Relaxed point defects in TaScW2C4 (P63mc)

Each is one defect in a periodic cell, named by the atoms that it adds and removes. Nearby atoms may have rearranged, and its site needn't be the most stable one. Unless it was free, the lattice is the bulk crystal's, which may come from another functional.

Cu in place of one Sc atom (C56CuSc13Ta14W28), relaxed in r2SCAN:
112
Lattice="7.6557 -2.652 0 -1.5311 7.956 0 -16.8424 2.652 21.5208" pbc="T T T"
C 0.002 0.001 0.011
C 3.064 0.001 0.012
C 6.127 0.001 0.011
C 1.533 2.653 0.011
C 4.595 2.653 0.011
C 0.002 5.305 0.012
C 3.064 5.305 0.012
Ta 4.596 -0.883 1.23
Ta 0.002 1.769 1.228
Ta 3.064 1.769 1.23
Ta -1.529 4.421 1.23
Ta 1.534 4.421 1.23
Ta 4.596 4.421 1.23
Ta 0.002 7.073 1.23
C -1.53 0.885 2.579
C 1.535 0.884 2.579
C 4.594 0.886 2.58
C 0.002 3.539 2.579
C 3.066 3.538 2.58
C -1.529 6.188 2.58
C 1.533 6.189 2.581
W 0.003 0.001 3.855
W 3.064 0.002 3.859
W -1.529 2.653 3.855
W 1.534 2.654 3.855
W -3.06 5.305 3.858
W 0.002 5.305 3.859
W 3.066 5.305 3.859
C 3.065 -1.767 5.225
C -1.524 0.886 5.217
C 1.531 0.888 5.217
C -3.062 3.537 5.223
C 0.001 3.533 5.217
C -4.59 6.191 5.223
C -1.528 6.187 5.223
W -0.001 0.013 6.655
W 1.524 2.646 6.655
W -4.584 2.652 6.662
W -1.518 2.65 6.655
W -3.06 5.306 6.657
W 0 5.313 6.662
W -4.597 7.952 6.662
C -4.591 0.885 7.89
C -1.5 0.903 7.867
C -3.055 3.531 7.889
C 0.003 3.503 7.869
C -6.153 3.554 7.868
C -4.6 6.188 7.889
C -1.526 6.197 7.889
Sc -1.503 -0.845 9.27
Sc -6.145 1.81 9.269
Sc -3.014 1.769 9.27
Sc -4.637 4.425 9.27
Sc -1.509 4.38 9.27
Sc -6.146 7.034 9.27
Cu -7.653 4.421 9.705
C -3.053 0.009 10.766
C -7.655 2.634 10.798
C -4.602 2.656 10.766
C -9.202 5.316 10.799
C -6.105 5.315 10.798
C -3.06 5.306 10.762
C -7.651 7.947 10.766
Ta -7.655 0.888 11.976
Ta -4.591 0.886 11.982
Ta -9.188 3.538 11.998
Ta -6.12 3.535 11.998
Ta -3.057 3.538 11.976
Ta -7.651 6.193 11.998
Ta -4.591 6.186 11.976
C -9.186 1.765 13.344
C -6.123 1.764 13.343
C -10.72 4.424 13.343
C -7.654 4.421 13.346
C -4.587 4.422 13.344
C -9.188 7.077 13.344
C -6.118 7.076 13.343
W -6.121 0.003 14.623
W -10.718 2.653 14.623
W -7.653 2.652 14.621
W -4.59 2.651 14.623
W -9.185 5.305 14.621
W -6.122 5.305 14.621
W -10.716 7.957 14.624
C -9.185 1.769 15.992
C -6.121 1.769 15.993
C -10.715 4.42 15.992
C -7.653 4.421 15.99
C -12.245 7.072 15.992
C -9.183 7.074 15.992
C -13.778 9.726 15.992
W -6.122 0.001 17.419
W -10.715 2.653 17.419
W -7.654 2.653 17.419
W -12.247 5.305 17.419
W -9.184 5.305 17.419
W -13.778 7.957 17.419
W -10.716 7.957 17.42
C -12.247 1.769 18.656
C -9.184 1.769 18.657
C -13.779 4.421 18.656
C -10.716 4.422 18.656
C -15.309 7.073 18.656
C -12.248 7.073 18.657
C -9.185 7.073 18.657
Sc -10.716 0.885 20.034
Sc -15.309 3.537 20.034
Sc -12.247 3.537 20.034
Sc -9.185 3.537 20.034
Sc -13.778 6.189 20.034
Sc -10.716 6.189 20.034
Sc -15.309 8.841 20.034

Cu in place of one Ta atom (C56CuSc14Ta13W28), relaxed in r2SCAN:
112
Lattice="7.6557 -2.652 0 -1.5311 7.956 0 -16.8424 2.652 21.5208" pbc="T T T"
C 3.047 0.005 0.024
C 4.596 2.653 0.027
C 0.009 5.288 0.023
C 3.077 5.319 0.023
Cu 0.002 1.768 0.928
Ta 4.641 -0.887 1.245
Ta 3.009 1.792 1.23
Ta -1.52 4.361 1.229
Ta 1.508 4.384 1.244
Ta 4.644 4.458 1.229
Ta -0.017 7.114 1.244
C -1.533 0.884 2.612
C 1.537 0.882 2.612
C 4.601 0.881 2.599
C 0.004 3.542 2.613
C 3.059 3.536 2.599
C -1.527 6.195 2.599
C 1.534 6.189 2.604
W 0.001 0.012 3.856
W 3.081 -0.004 3.876
W -1.516 2.649 3.856
W 1.526 2.645 3.856
W -3.059 5.305 3.862
W 0 5.321 3.876
W 3.054 5.295 3.876
C -1.527 0.886 5.245
C 1.534 0.885 5.245
C -3.054 3.536 5.247
C 0.004 3.536 5.245
C -4.593 6.185 5.247
C -1.53 6.194 5.247
C 3.066 -1.767 5.258
W 0.002 0.004 6.662
W -4.588 2.654 6.668
W -1.525 2.652 6.661
W 1.532 2.65 6.661
W -3.059 5.305 6.661
W 0.001 5.306 6.668
W -4.59 7.954 6.668
C -4.591 0.885 7.902
C -1.53 0.885 7.9
C -6.121 3.536 7.9
C -3.058 3.537 7.899
C 0.003 3.539 7.9
C -4.592 6.188 7.899
C -1.53 6.191 7.899
Sc -6.123 1.77 9.279
Sc -3.059 1.77 9.279
Sc -7.653 4.421 9.277
Sc -4.591 4.421 9.278
Sc -1.529 4.422 9.278
Sc -6.123 7.072 9.279
Sc -3.06 7.073 9.278
C -3.06 0.002 10.775
C -7.654 2.653 10.775
C -4.592 2.653 10.775
C -9.185 5.306 10.775
C -6.123 5.305 10.775
C -3.061 5.305 10.774
C -7.654 7.957 10.775
Ta -7.654 0.886 11.992
Ta -4.591 0.886 11.993
Ta -9.185 3.538 11.992
Ta -6.123 3.538 11.991
Ta -3.06 3.538 11.992
Ta -7.654 6.19 11.992
Ta -4.591 6.19 11.992
C -9.185 1.769 13.343
C -6.123 1.77 13.342
C -10.716 4.421 13.343
C -7.654 4.421 13.343
C -4.591 4.422 13.342
C -9.185 7.074 13.343
C -6.123 7.074 13.343
W -6.124 0.002 14.62
W -10.717 2.653 14.621
W -7.654 2.654 14.621
W -4.592 2.654 14.619
W -9.185 5.305 14.62
W -6.123 5.306 14.62
W -10.716 7.957 14.621
C -9.185 1.769 15.986
C -6.124 1.77 15.983
C -10.717 4.421 15.983
C -7.654 4.422 15.983
C -12.248 7.074 15.983
C -9.186 7.073 15.983
C -13.78 9.726 15.983
W -6.124 0.001 17.419
W -10.717 2.652 17.42
W -7.655 2.655 17.42
W -12.248 5.306 17.415
W -9.186 5.305 17.418
W -13.779 7.958 17.418
W -10.715 7.958 17.42
C -10.716 4.422 18.65
C -12.248 7.072 18.65
C -12.25 1.769 18.653
C -9.185 1.769 18.662
C -13.777 4.421 18.65
C -15.308 7.076 18.653
C -9.183 7.071 18.653
Sc -10.716 0.887 20.062
Sc -15.311 3.536 20.062
Sc -12.256 3.54 20.053
Sc -9.183 3.536 20.062
Sc -13.771 6.196 20.053
Sc -10.713 6.18 20.053
Sc -15.309 8.841 20.062
C -10.769 2.683 21.501
C -15.256 5.337 21.501
C -10.714 7.894 21.501

Cu in place of one W atom (C56CuSc14Ta14W27), relaxed in r2SCAN:
112
Lattice="7.6557 -2.652 0 -1.5311 7.956 0 -16.8424 2.652 21.5208" pbc="T T T"
C 0.002 0.001 0.026
C 3.064 -0.001 0.017
C 6.129 0.002 0.017
C 1.532 2.651 0.016
C 4.594 2.655 0.018
C 0 5.308 0.016
C 3.067 5.306 0.016
Ta 4.594 -0.881 1.227
Ta 0.004 1.768 1.247
Ta 3.066 1.77 1.228
Ta -1.529 4.419 1.228
Ta 1.534 4.422 1.232
Ta 4.596 4.423 1.247
Ta 0.001 7.073 1.247
C -1.523 0.878 2.606
C 1.524 0.884 2.605
C 4.595 0.885 2.571
C 0.005 3.536 2.578
C 3.064 3.541 2.578
C -1.525 6.199 2.606
C 1.53 6.188 2.578
W 3.07 0.014 3.853
W -1.542 2.653 3.854
W 1.55 2.659 3.857
W -3.052 5.295 3.853
W -0.003 5.289 3.857
W 3.052 5.318 3.857
W 0.002 0.002 3.976
C 3.05 -1.756 5.244
C -1.626 0.943 5.166
C 1.631 0.941 5.166
C -3.06 3.538 5.214
C 0 3.522 5.243
C -1.531 6.078 5.166
C -4.576 6.197 5.243
W 1.56 2.649 6.664
W -4.578 2.676 6.655
W -1.555 2.654 6.656
W -3.047 5.284 6.655
W -0.017 5.286 6.664
W -4.6 7.985 6.663
Cu 0.002 0.002 6.87
C -4.599 0.889 7.889
C -1.578 0.911 7.866
C -3.06 3.538 7.896
C 0.004 3.53 7.889
C -6.076 3.568 7.866
C -1.526 6.135 7.866
C -4.585 6.195 7.889
Sc -6.122 1.768 9.264
Sc -3.073 1.774 9.312
Sc -7.652 4.423 9.264
Sc -4.581 4.43 9.312
Sc -1.526 4.408 9.313
Sc -6.122 7.074 9.295
Sc -3.062 7.074 9.264
C -7.653 2.653 10.749
C -3.06 0.001 10.766
C -4.591 2.653 10.765
C -9.184 5.306 10.765
C -6.123 5.305 10.766
C -3.061 5.306 10.764
C -7.654 7.957 10.766
Ta -7.652 0.889 11.992
Ta -4.59 0.885 12.004
Ta -9.182 3.535 11.992
Ta -6.125 3.536 11.993
Ta -3.059 3.537 12.013
Ta -7.653 6.19 12.004
Ta -4.59 6.188 12.004
C -9.184 1.77 13.339
C -6.124 1.769 13.339
C -10.714 4.42 13.343
C -7.653 4.419 13.339
C -4.594 4.42 13.343
C -9.184 7.075 13.343
C -6.122 7.073 13.343
W -6.123 0.001 14.615
W -10.715 2.652 14.615
W -7.654 2.652 14.613
W -4.591 2.652 14.617
W -9.184 5.305 14.617
W -6.123 5.304 14.615
W -10.716 7.956 14.618
C -9.185 1.768 15.991
C -6.122 1.768 15.99
C -10.716 4.42 15.992
C -7.653 4.421 15.991
C -12.246 7.072 15.992
C -9.185 7.072 15.991
C -13.778 9.724 15.991
W -6.122 0 17.416
W -10.716 2.652 17.417
W -7.653 2.652 17.416
W -12.247 5.305 17.417
W -9.185 5.304 17.418
W -13.778 7.956 17.417
W -10.715 7.957 17.418
C -12.247 1.768 18.656
C -9.184 1.769 18.657
C -13.779 4.421 18.656
C -10.716 4.422 18.657
C -15.309 7.073 18.656
C -12.247 7.073 18.657
C -9.185 7.073 18.657
Sc -10.714 0.884 20.039
Sc -15.31 3.536 20.038
Sc -12.247 3.537 20.032
Sc -9.184 3.537 20.036
Sc -13.778 6.189 20.036
Sc -10.716 6.19 20.039
Sc -15.309 8.841 20.036

Cu in place of one C atom (C55CuSc14Ta14W28), relaxed in r2SCAN:
112
Lattice="7.6557 -2.652 0 -1.5311 7.956 0 -16.8424 2.652 21.5208" pbc="T T T"
C 0.004 0.003 0.009
C 3.057 0.002 0.009
C 6.13 -0.006 0.006
C 1.531 2.647 0.009
C 4.585 2.65 0.006
C 0.002 5.312 0.006
C 3.062 5.304 -0.002
Ta 4.599 -0.884 1.227
Ta 0.012 1.762 1.246
Ta 3.052 1.761 1.246
Ta -1.531 4.42 1.228
Ta 1.529 4.425 1.227
Ta 4.59 4.415 1.227
Ta -0.001 7.085 1.246
C -1.552 0.898 2.562
C 1.531 0.884 2.647
C 4.62 0.889 2.571
C 3.084 3.547 2.562
C -0.018 3.557 2.571
C -1.541 6.162 2.571
C 1.529 6.163 2.562
W 3.149 -0.055 3.812
W -0.091 -0.047 3.812
W 1.536 2.755 3.812
W 3.062 5.304 3.845
W -1.52 2.659 3.852
W -3.063 5.292 3.852
W -0.011 5.311 3.852
C 3.092 -1.784 5.237
C -1.56 0.867 5.236
C -3.024 3.511 5.238
C 0.003 3.582 5.238
C -4.594 6.222 5.237
C -1.572 6.168 5.238
Cu 1.531 0.885 5.369
W -0.178 -0.095 6.719
W -4.422 2.546 6.719
W -1.518 2.663 6.659
W -3.059 5.288 6.659
W -0.016 5.311 6.659
W -6.119 5.507 6.72
W -4.593 7.956 6.664
C -6.124 3.536 7.552
C -4.587 0.869 7.935
C -1.547 0.886 7.935
C -3.028 3.529 7.923
C -0.011 3.57 7.924
C -4.584 6.201 7.934
C -1.554 6.162 7.924
Sc -6.129 1.755 9.279
Sc -3.059 1.764 9.313
Sc -7.664 4.431 9.278
Sc -4.58 4.422 9.278
Sc -1.531 4.42 9.306
Sc -6.122 7.077 9.314
Sc -3.067 7.072 9.314
C -3.062 0 10.79
C -7.65 2.657 10.763
C -4.601 2.654 10.763
C -9.178 5.3 10.769
C -6.123 5.296 10.764
C -3.07 5.299 10.77
C -7.656 7.965 10.769
Ta -7.657 0.884 12
Ta -4.593 0.885 12
Ta -9.185 3.536 12
Ta -6.124 3.536 11.976
Ta -3.061 3.534 12
Ta -7.654 6.19 12
Ta -4.593 6.188 12
C -9.187 1.767 13.344
C -6.126 1.77 13.342
C -10.717 4.42 13.344
C -7.653 4.42 13.342
C -4.594 4.417 13.342
C -9.187 7.072 13.341
C -6.125 7.072 13.344
W -6.125 0 14.62
W -10.718 2.652 14.616
W -7.654 2.652 14.619
W -4.594 2.653 14.619
W -9.187 5.305 14.62
W -6.126 5.302 14.619
W -10.718 7.955 14.62
C -9.186 1.767 15.987
C -6.124 1.768 15.987
C -10.718 4.421 15.987
C -7.656 4.42 15.987
C -12.249 7.071 15.987
C -9.187 7.072 15.988
C -13.781 9.723 15.986
W -6.124 -0.001 17.415
W -10.717 2.652 17.415
W -7.655 2.652 17.416
W -12.249 5.303 17.416
W -9.187 5.303 17.416
W -13.78 7.955 17.416
W -10.718 7.956 17.416
C -12.249 1.768 18.651
C -9.187 1.769 18.653
C -13.781 4.419 18.654
C -10.718 4.42 18.653
C -15.312 7.072 18.652
C -12.249 7.072 18.651
C -9.188 7.072 18.653
Sc -10.717 0.884 20.039
Sc -15.312 3.536 20.037
Sc -12.25 3.535 20.039
Sc -9.186 3.535 20.039
Sc -13.781 6.187 20.039
Sc -10.718 6.189 20.039
Sc -15.312 8.841 20.039
